Relaxed structures from a DFT study of CF2 adsorbed on α-cristobalite SiO2(101) with 4.9 Si-CH3 per nm²

They can include metastable forms and reference structures, such as a clean host or a free molecule. Learned potentials proposed many of the starting structures, and made any amorphous part.

A slab (C9F2H32O56Si32), relaxed in r2SCAN+rVV10 with the first 40 atoms held:
131
Lattice="12.8567 0 0 -2.0524 12.6918 0 0 0 26" pbc="T T F"
H 7.08 2.814 5
H 3.353 5.987 5
H -0.375 9.16 5
H 8.755 12.333 5
H 1.73 0.184 5.474
H 10.859 3.357 5.474
H 7.132 6.53 5.474
H 3.405 9.703 5.474
O 5.86 1.102 6.332
O 2.133 4.275 6.332
O 11.262 7.448 6.332
O 7.535 10.621 6.332
Si 6.589 2.542 6.355
Si 2.862 5.715 6.355
Si -0.866 8.888 6.355
Si 8.264 12.061 6.355
Si 2.254 0.294 6.843
O 9.267 0.518 6.773
Si 11.383 3.467 6.843
O 5.539 3.691 6.773
Si 7.656 6.64 6.843
O 1.812 6.864 6.773
Si 3.929 9.813 6.843
O 10.941 10.037 6.773
O 0 2.816 6.898
O 9.129 5.989 6.898
O 5.402 9.162 6.898
O 1.675 12.335 6.898
Si 5.232 0.017 7.345
O 2.383 1.84 7.29
Si 1.505 3.19 7.345
O 11.512 5.013 7.29
Si 10.634 6.363 7.345
O 7.785 8.186 7.29
Si 6.907 9.536 7.345
O 4.058 11.358 7.29
O 7.806 2.577 7.414
O 4.078 5.75 7.414
O 0.351 8.923 7.414
O 9.48 12.096 7.414
Si 9.103 1.72 7.841
Si 5.375 4.893 7.84
Si 1.649 8.066 7.842
Si 10.777 11.239 7.84
O 10.408 2.672 7.865
O 6.681 5.845 7.865
O 2.954 9.019 7.865
O -0.774 12.191 7.865
O 5.27 0.632 8.843
O 1.55 3.805 8.841
O 10.676 6.979 8.841
O 6.953 10.155 8.841
O 8.89 1.121 9.321
O 5.162 4.292 9.319
O 1.443 7.471 9.326
O 10.566 10.638 9.32
Si 4.742 0.36 10.343
Si 1.018 3.531 10.339
Si 10.142 6.705 10.338
O 5.664 8.449 10.345
Si 6.417 9.876 10.336
O 0.265 2.105 10.363
O 9.393 5.276 10.363
O 1.94 11.623 10.37
O 11.007 0.589 10.817
Si 9.543 1.269 10.789
O 3.708 1.521 10.778
O 7.278 3.758 10.815
Si 5.816 4.442 10.787
O -0.02 4.694 10.759
O 3.553 6.939 10.838
Si 2.089 7.617 10.798
O 9.109 7.867 10.767
O -0.177 10.106 10.821
Si -1.64 10.788 10.788
O 5.383 11.038 10.768
O 9.696 2.82 11.227
O 5.974 5.994 11.216
O 2.236 9.167 11.243
O -1.485 12.339 11.222
Si 12.495 0.976 11.344
Si 8.765 4.148 11.345
Si 5.05 7.326 11.343
O 5.959 0.393 11.411
O 2.228 3.567 11.413
O 11.356 6.738 11.41
O 7.626 9.904 11.415
Si 1.309 10.498 11.353
O 8.576 0.515 11.838
O 4.848 3.695 11.837
Si -0.184 5.89 11.845
O 1.115 6.861 11.84
O 10.245 10.04 11.836
Si 3.547 2.725 11.86
Si 8.948 9.065 11.854
Si 5.223 12.238 11.853
C 12.412 1.543 13.099
C 8.677 4.72 13.097
C 5.003 7.914 13.089
C 1.215 11.08 13.101
H 11.577 2.236 13.221
H 7.841 5.412 13.214
H 4.189 8.631 13.21
H 0.41 11.812 13.198
H 0.463 2.053 13.422
H 9.583 5.234 13.421
H 5.929 8.406 13.39
H 2.137 11.552 13.441
C 3.378 2.108 13.586
H 11.69 4.506 13.637
C -0.367 5.243 13.56
C 8.792 8.43 13.575
C 5.051 11.608 13.575
H 2.569 1.387 13.697
H 8.003 7.685 13.678
H 4.243 10.884 13.675
H 12.241 0.693 13.763
H 8.506 3.872 13.765
H 4.817 7.078 13.766
H 0.99 10.244 13.768
H 4.306 1.621 13.894
H 0.562 4.758 13.872
H 9.733 7.965 13.877
H 5.979 11.118 13.88
H 3.195 2.942 14.268
H -0.585 6.051 14.262
H 8.585 9.247 14.27
H 4.863 12.431 14.267
F 2.002 7.754 14.672
C 2.336 6.574 15.114
F 1.596 6.402 16.177

A slab (C9F2H32O56Si32), relaxed in r2SCAN+rVV10 with the first 40 atoms held:
131
Lattice="12.8567 0 0 -2.0524 12.6918 0 0 0 26" pbc="T T F"
H 7.08 2.814 5
H 3.353 5.987 5
H -0.375 9.16 5
H 8.755 12.333 5
H 1.73 0.184 5.474
H 10.859 3.357 5.474
H 7.132 6.53 5.474
H 3.405 9.703 5.474
O 5.86 1.102 6.332
O 2.133 4.275 6.332
O 11.262 7.448 6.332
O 7.535 10.621 6.332
Si 6.589 2.542 6.355
Si 2.862 5.715 6.355
Si -0.866 8.888 6.355
Si 8.264 12.061 6.355
Si 2.254 0.294 6.843
O 9.267 0.518 6.773
Si 11.383 3.467 6.843
O 5.539 3.691 6.773
Si 7.656 6.64 6.843
O 1.812 6.864 6.773
Si 3.929 9.813 6.843
O 10.941 10.037 6.773
O 0 2.816 6.898
O 9.129 5.989 6.898
O 5.402 9.162 6.898
O 1.675 12.335 6.898
Si 5.232 0.017 7.345
O 2.383 1.84 7.29
Si 1.505 3.19 7.345
O 11.512 5.013 7.29
Si 10.634 6.363 7.345
O 7.785 8.186 7.29
Si 6.907 9.536 7.345
O 4.058 11.358 7.29
O 7.806 2.577 7.414
O 4.078 5.75 7.414
O 0.351 8.923 7.414
O 9.48 12.096 7.414
Si 9.104 1.72 7.843
Si 5.376 4.893 7.84
Si 1.648 8.066 7.841
Si 10.777 11.239 7.84
O 10.408 2.673 7.865
O 6.681 5.846 7.865
O 2.953 9.018 7.865
O -0.774 12.191 7.865
O 5.272 0.633 8.841
O 1.552 3.811 8.839
O 10.673 6.976 8.842
O 6.951 10.151 8.841
O 8.904 1.123 9.327
O 5.163 4.294 9.32
O 1.436 7.47 9.323
O 10.561 10.639 9.319
Si 4.734 0.368 10.338
O 0.241 2.121 10.345
Si 1.007 3.542 10.333
Si 10.137 6.72 10.343
Si 6.413 9.889 10.339
O 9.377 5.297 10.38
O 5.654 8.466 10.369
O 1.925 11.635 10.367
Si 9.537 1.281 10.804
O 3.703 1.536 10.758
O 7.27 3.766 10.832
Si 5.809 4.451 10.791
O -0.02 4.713 10.756
O 3.546 6.942 10.829
Si 2.084 7.625 10.793
O 9.116 7.896 10.763
O -0.185 10.109 10.821
Si -1.645 10.797 10.787
O 5.382 11.061 10.75
O 11.001 0.599 10.868
O 9.691 2.834 11.233
O 5.966 6.004 11.218
O 2.236 9.177 11.226
O -1.48 12.354 11.202
Si 12.504 0.99 11.343
Si 5.036 7.332 11.35
Si 1.302 10.503 11.348
O 5.945 0.402 11.413
O 2.211 3.563 11.416
Si 8.758 4.161 11.357
O 11.353 6.749 11.414
O 7.621 9.922 11.416
O 8.556 0.535 11.846
O 4.83 3.71 11.838
Si -0.186 5.903 11.85
O 1.112 6.877 11.843
O 10.239 10.066 11.845
Si 5.211 12.246 11.849
Si 3.538 2.728 11.851
Si 8.944 9.086 11.859
C 12.51 1.568 13.101
C 8.674 4.721 13.114
C 4.961 7.891 13.107
C 1.21 11.074 13.101
H 7.843 5.417 13.238
H 4.133 8.591 13.234
H 0.37 11.762 13.215
H 11.588 2.106 13.332
H 0.488 2.239 13.308
H 9.584 5.227 13.441
H 5.874 8.391 13.431
H 2.112 11.592 13.427
C 3.376 2.087 13.569
H 11.716 4.496 13.639
C -0.361 5.253 13.564
C 8.777 8.441 13.574
H 4.196 10.872 13.624
C 5.021 11.58 13.554
H 2.573 1.357 13.668
H 7.993 7.691 13.661
H 12.593 0.718 13.782
H 8.499 3.868 13.773
H 4.784 7.038 13.767
H 1.04 10.225 13.767
H 5.937 11.061 13.846
H 4.309 1.605 13.868
H 0.58 4.8 13.884
H 9.718 7.983 13.889
H 3.183 2.905 14.268
H -0.597 6.06 14.261
H 8.552 9.262 14.258
H 4.844 12.385 14.272
F 9.727 0.58 14.801
C 8.278 12.119 14.82
F 9.129 12.207 15.809

A slab (C9F2H32O56Si32), relaxed in r2SCAN+rVV10 with the first 40 atoms held:
131
Lattice="12.8567 0 0 -2.0524 12.6918 0 0 0 26" pbc="T T F"
H 7.08 2.814 5
H 3.353 5.987 5
H -0.375 9.16 5
H 8.755 12.333 5
H 1.73 0.184 5.474
H 10.859 3.357 5.474
H 7.132 6.53 5.474
H 3.405 9.703 5.474
O 5.86 1.102 6.332
O 2.133 4.275 6.332
O 11.262 7.448 6.332
O 7.535 10.621 6.332
Si 6.589 2.542 6.355
Si 2.862 5.715 6.355
Si -0.866 8.888 6.355
Si 8.264 12.061 6.355
Si 2.254 0.294 6.843
O 9.267 0.518 6.773
Si 11.383 3.467 6.843
O 5.539 3.691 6.773
Si 7.656 6.64 6.843
O 1.812 6.864 6.773
Si 3.929 9.813 6.843
O 10.941 10.037 6.773
O 0 2.816 6.898
O 9.129 5.989 6.898
O 5.402 9.162 6.898
O 1.675 12.335 6.898
Si 5.232 0.017 7.345
O 2.383 1.84 7.29
Si 1.505 3.19 7.345
O 11.512 5.013 7.29
Si 10.634 6.363 7.345
O 7.785 8.186 7.29
Si 6.907 9.536 7.345
O 4.058 11.358 7.29
O 7.806 2.577 7.414
O 4.078 5.75 7.414
O 0.351 8.923 7.414
O 9.48 12.096 7.414
Si 9.103 1.719 7.842
Si 5.376 4.892 7.84
Si 1.648 8.066 7.839
Si 10.777 11.239 7.842
O 10.408 2.672 7.865
O 6.679 5.848 7.865
O 2.954 9.017 7.866
O -0.774 12.191 7.865
O 5.274 0.63 8.842
O 1.549 3.805 8.842
O 10.677 6.978 8.841
O 6.952 10.159 8.839
O 8.892 1.119 9.321
O 5.168 4.288 9.319
O 1.43 7.467 9.319
O 10.567 10.639 9.323
Si 4.744 0.364 10.343
Si 1.018 3.534 10.342
Si 10.148 6.709 10.342
Si 6.424 9.895 10.338
O 0.267 2.107 10.367
O 9.393 5.284 10.37
O 5.661 8.47 10.354
O 1.939 11.629 10.373
O 11.008 0.59 10.818
Si 9.547 1.275 10.789
O 3.714 1.532 10.768
O 7.283 3.763 10.825
Si 5.821 4.441 10.787
O -0.016 4.699 10.766
O 3.547 6.935 10.81
Si 2.081 7.619 10.785
O 9.116 7.875 10.765
O -0.176 10.108 10.823
Si -1.64 10.789 10.793
O 5.388 11.052 10.771
O 9.704 2.826 11.217
O 5.973 6.003 11.197
O 2.242 9.168 11.224
O -1.484 12.341 11.225
Si 12.496 0.978 11.349
Si 5.043 7.322 11.305
O 5.959 0.399 11.414
O 2.23 3.57 11.416
Si 8.773 4.154 11.356
O 11.365 6.744 11.411
O 7.631 9.911 11.414
Si 1.311 10.499 11.352
O 8.577 0.529 11.841
O 4.842 3.709 11.838
O 1.127 6.862 11.842
O 10.247 10.041 11.843
Si 3.55 2.727 11.857
Si -0.179 5.893 11.856
Si 8.95 9.066 11.859
Si 5.225 12.251 11.86
C 12.412 1.547 13.101
C 8.695 4.714 13.109
C 4.921 7.921 13.065
H 4.132 8.68 13.071
C 1.232 11.062 13.106
H 11.592 2.259 13.216
H 7.852 5.393 13.248
H 0.401 11.761 13.229
H 0.471 2.038 13.431
H 9.6 5.235 13.425
H 5.839 8.404 13.411
H 2.142 11.57 13.429
C 3.39 2.094 13.578
C -0.346 5.259 13.575
C 8.767 8.425 13.573
C 5.06 11.62 13.581
H 2.586 1.365 13.682
H 11.701 4.537 13.677
H 7.971 7.685 13.662
H 4.247 10.903 13.695
H 12.217 0.703 13.766
H 8.542 3.861 13.774
H 3.67 6.259 13.769
H 1.058 10.215 13.773
H 4.323 1.611 13.877
H 0.581 4.766 13.877
H 9.698 7.948 13.889
H 5.987 11.126 13.882
C 4.543 6.857 14.052
F 5.593 5.992 14.242
H 3.204 2.914 14.275
H -0.529 6.079 14.273
H 8.557 9.238 14.271
H 4.884 12.445 14.275
F 4.278 7.407 15.282

A slab (C9F2H32O56Si32), relaxed in r2SCAN+rVV10 with the first 40 atoms held:
131
Lattice="12.8567 0 0 -2.0524 12.6918 0 0 0 26" pbc="T T F"
H 7.08 2.814 5
H 3.353 5.987 5
H -0.375 9.16 5
H 8.755 12.333 5
H 1.73 0.184 5.474
H 10.859 3.357 5.474
H 7.132 6.53 5.474
H 3.405 9.703 5.474
O 5.86 1.102 6.332
O 2.133 4.275 6.332
O 11.262 7.448 6.332
O 7.535 10.621 6.332
Si 6.589 2.542 6.355
Si 2.862 5.715 6.355
Si -0.866 8.888 6.355
Si 8.264 12.061 6.355
Si 2.254 0.294 6.843
O 9.267 0.518 6.773
Si 11.383 3.467 6.843
O 5.539 3.691 6.773
Si 7.656 6.64 6.843
O 1.812 6.864 6.773
Si 3.929 9.813 6.843
O 10.941 10.037 6.773
O 0 2.816 6.898
O 9.129 5.989 6.898
O 5.402 9.162 6.898
O 1.675 12.335 6.898
Si 5.232 0.017 7.345
O 2.383 1.84 7.29
Si 1.505 3.19 7.345
O 11.512 5.013 7.29
Si 10.634 6.363 7.345
O 7.785 8.186 7.29
Si 6.907 9.536 7.345
O 4.058 11.358 7.29
O 7.806 2.577 7.414
O 4.078 5.75 7.414
O 0.351 8.923 7.414
O 9.48 12.096 7.414
Si 9.103 1.719 7.842
Si 5.376 4.892 7.84
Si 1.648 8.066 7.839
Si 10.777 11.239 7.842
O 10.408 2.672 7.865
O 6.679 5.848 7.865
O 2.954 9.017 7.866
O -0.774 12.191 7.865
O 5.275 0.631 8.842
O 1.55 3.805 8.842
O 10.678 6.98 8.841
O 6.953 10.158 8.839
O 8.893 1.119 9.321
O 5.169 4.286 9.319
O 1.432 7.467 9.319
O 10.567 10.638 9.322
Si 4.745 0.364 10.343
Si 1.017 3.533 10.341
Si 10.147 6.707 10.341
Si 6.423 9.895 10.338
O 0.267 2.106 10.365
O 9.392 5.282 10.363
O 5.657 8.471 10.355
O 1.938 11.629 10.369
O 11.008 0.589 10.819
Si 9.547 1.275 10.789
O 3.715 1.532 10.769
O 7.283 3.763 10.828
Si 5.822 4.441 10.787
O -0.015 4.698 10.766
O 3.546 6.934 10.814
Si 2.081 7.619 10.786
O 9.114 7.872 10.767
O -0.175 10.107 10.823
Si -1.64 10.788 10.792
O 5.389 11.054 10.77
O 9.705 2.826 11.216
O 5.974 6.003 11.194
O 2.243 9.169 11.223
O -1.484 12.34 11.224
Si 12.496 0.978 11.348
Si 5.044 7.322 11.305
O 5.957 0.397 11.415
O 2.229 3.569 11.416
Si 8.774 4.154 11.353
O 11.361 6.739 11.413
O 7.63 9.908 11.415
Si 1.312 10.5 11.35
O 8.576 0.531 11.841
O 4.841 3.712 11.838
O 1.123 6.865 11.841
O 10.247 10.04 11.841
Si 3.551 2.728 11.858
Si -0.179 5.893 11.856
Si 8.95 9.064 11.859
Si 5.226 12.251 11.86
C 12.414 1.548 13.1
C 8.703 4.724 13.103
C 4.927 7.916 13.068
H 4.122 8.658 13.085
C 1.234 11.069 13.102
H 11.593 2.258 13.215
H 7.879 5.427 13.233
H 0.41 11.776 13.219
H 0.473 2.042 13.427
H 9.621 5.219 13.421
H 5.837 8.418 13.406
H 2.148 11.568 13.426
C 3.391 2.097 13.579
C -0.34 5.259 13.576
C 8.769 8.426 13.575
C 5.06 11.616 13.579
H 2.589 1.368 13.685
H 11.715 4.529 13.679
H 7.965 7.697 13.67
H 4.255 10.89 13.687
H 12.223 0.704 13.766
H 8.52 3.879 13.771
H 3.721 6.224 13.78
H 1.049 10.226 13.772
H 4.325 1.616 13.879
H 0.592 4.777 13.879
H 9.696 7.939 13.885
H 5.991 11.133 13.884
C 4.582 6.842 14.057
F 5.654 6.002 14.238
H 3.204 2.918 14.275
H -0.533 6.078 14.273
H 8.574 9.244 14.273
H 4.871 12.438 14.274
F 4.314 7.384 15.29

A slab (C9F2H32O56Si32), relaxed in r2SCAN+rVV10 with the first 40 atoms held:
131
Lattice="12.8567 0 0 -2.0524 12.6918 0 0 0 26" pbc="T T F"
H 7.08 2.814 5
H 3.353 5.987 5
H -0.375 9.16 5
H 8.755 12.333 5
H 1.73 0.184 5.474
H 10.859 3.357 5.474
H 7.132 6.53 5.474
H 3.405 9.703 5.474
O 5.86 1.102 6.332
O 2.133 4.275 6.332
O 11.262 7.448 6.332
O 7.535 10.621 6.332
Si 6.589 2.542 6.355
Si 2.862 5.715 6.355
Si -0.866 8.888 6.355
Si 8.264 12.061 6.355
Si 2.254 0.294 6.843
O 9.267 0.518 6.773
Si 11.383 3.467 6.843
O 5.539 3.691 6.773
Si 7.656 6.64 6.843
O 1.812 6.864 6.773
Si 3.929 9.813 6.843
O 10.941 10.037 6.773
O 0 2.816 6.898
O 9.129 5.989 6.898
O 5.402 9.162 6.898
O 1.675 12.335 6.898
Si 5.232 0.017 7.345
O 2.383 1.84 7.29
Si 1.505 3.19 7.345
O 11.512 5.013 7.29
Si 10.634 6.363 7.345
O 7.785 8.186 7.29
Si 6.907 9.536 7.345
O 4.058 11.358 7.29
O 7.806 2.577 7.414
O 4.078 5.75 7.414
O 0.351 8.923 7.414
O 9.48 12.096 7.414
Si 9.103 1.719 7.841
Si 5.375 4.893 7.84
Si 1.648 8.066 7.839
Si 10.778 11.239 7.842
O 10.408 2.672 7.865
O 6.679 5.847 7.866
O 2.955 9.017 7.865
O -0.774 12.191 7.865
O 5.274 0.635 8.842
O 1.548 3.807 8.841
O 10.681 6.981 8.841
O 6.952 10.146 8.844
O 8.894 1.117 9.321
O 5.165 4.291 9.32
O 1.427 7.47 9.318
O 10.57 10.638 9.322
Si 4.751 0.356 10.344
Si 1.029 3.528 10.343
O 9.408 5.268 10.348
Si 10.156 6.697 10.341
Si 6.431 9.878 10.346
O 0.284 2.097 10.366
O 5.679 8.449 10.381
O 1.958 11.615 10.363
O 11.019 0.584 10.808
Si 9.555 1.262 10.786
O 3.713 1.508 10.786
O 7.294 3.759 10.804
Si 5.825 4.423 10.785
O -0.01 4.684 10.779
O 3.552 6.933 10.781
Si 2.085 7.613 10.783
O 9.116 7.852 10.778
O -0.162 10.105 10.812
Si -1.627 10.782 10.788
O 5.394 11.035 10.775
O 9.708 2.813 11.222
O 5.966 5.978 11.23
O 2.254 9.161 11.227
O -1.478 12.332 11.229
Si 12.505 0.972 11.346
Si 8.783 4.143 11.334
Si 5.033 7.302 11.317
Si 1.325 10.492 11.347
O 5.973 0.392 11.408
O 2.25 3.567 11.404
O 11.365 6.723 11.417
O 7.647 9.906 11.414
O 8.59 0.511 11.839
O 4.872 3.667 11.839
O 1.122 6.865 11.831
O 10.266 10.023 11.837
Si 3.556 2.716 11.866
Si -0.169 5.885 11.864
Si 8.963 9.058 11.858
Si 5.233 12.238 11.858
C 12.412 1.545 13.097
C 8.698 4.725 13.081
C 4.95 7.854 13.097
C 1.238 11.067 13.097
H 11.578 2.24 13.21
H 7.941 5.508 13.167
H 4.101 8.534 13.22
H 0.421 11.782 13.206
H 0.461 2.056 13.424
H 9.643 5.139 13.435
H 5.851 8.409 13.369
H 2.155 11.557 13.426
C 3.378 2.108 13.593
C -0.318 5.265 13.589
C 8.785 8.438 13.583
C 5.06 11.601 13.576
H 2.566 1.39 13.704
H 8.413 3.905 13.744
H 11.766 4.507 13.702
H 7.963 7.731 13.692
H 4.263 10.863 13.67
H 12.235 0.699 13.765
F 3.612 6.043 13.801
H 1.041 10.226 13.765
H 4.303 1.62 13.908
H 0.635 4.827 13.895
H 9.703 7.929 13.888
H 5.994 11.128 13.888
H 5.59 5.984 14.053
C 4.779 6.719 14.065
H 3.193 2.946 14.268
H -0.537 6.087 14.275
H 8.617 9.266 14.274
H 4.852 12.415 14.274
F 4.669 7.185 15.351
